Relaxed crystal structures

Np2Cu4As5 (I4/mmm), relaxed in r2SCAN:
{"group": "I4/mmm", "cell": {"a": 3.958, "c": 25.439}, "sites": [["Np", "4e", 0, 0, 0.1581], ["Cu", "8g", 0, 0.5, 0.0553], ["As", "2a", 0, 0, 0], ["As", "4d", 0, 0.5, 0.25], ["As", "4e", 0, 0, 0.3852]]}

NpAsTe (P21/m), relaxed in r2SCAN:
{"group": "P2_1/m", "cell": {"a": 4.207, "b": 4.143, "c": 9.193, "beta": 91.46}, "sites": [["Np", "2e", 0.2372, 0.25, 0.2544], ["As", "2e", 0.7029, 0.25, 0.0011], ["Te", "2e", 0.2548, 0.25, 0.6266]]}

LaAsTe (P21/m), no spin, relaxed in r2SCAN:
{"group": "P2_1/m", "cell": {"a": 4.4, "b": 4.214, "c": 9.468, "beta": 91.81}, "sites": [["La", "2e", 0.2327, 0.25, 0.2617], ["As", "2e", 0.6756, 0.25, 0.0096], ["Te", "2e", 0.257, 0.25, 0.6274]]}

Np2SbAs (R-3m), relaxed in r2SCAN:
{"group": "R-3m", "cell": {"a": 4.372, "c": 21.133}, "sites": [["Np", "6c", 0, 0, 0.2557], ["As", "3a", 0, 0, 0], ["Sb", "3b", 0, 0, 0.5]]}

NpAs (R-3m), relaxed in r2SCAN:
{"group": "R-3m", "cell": {"a": 4.24, "c": 10.169}, "sites": [["Np", "3b", 0, 0, 0.5], ["As", "3a", 0, 0, 0]]}

NpPuAs2 (R-3m), relaxed in r2SCAN:
{"group": "R-3m", "cell": {"a": 4.201, "c": 20.746}, "sites": [["Np", "3a", 0, 0, 0], ["Pu", "3b", 0, 0, 0.5], ["As", "6c", 0, 0, 0.2502]]}
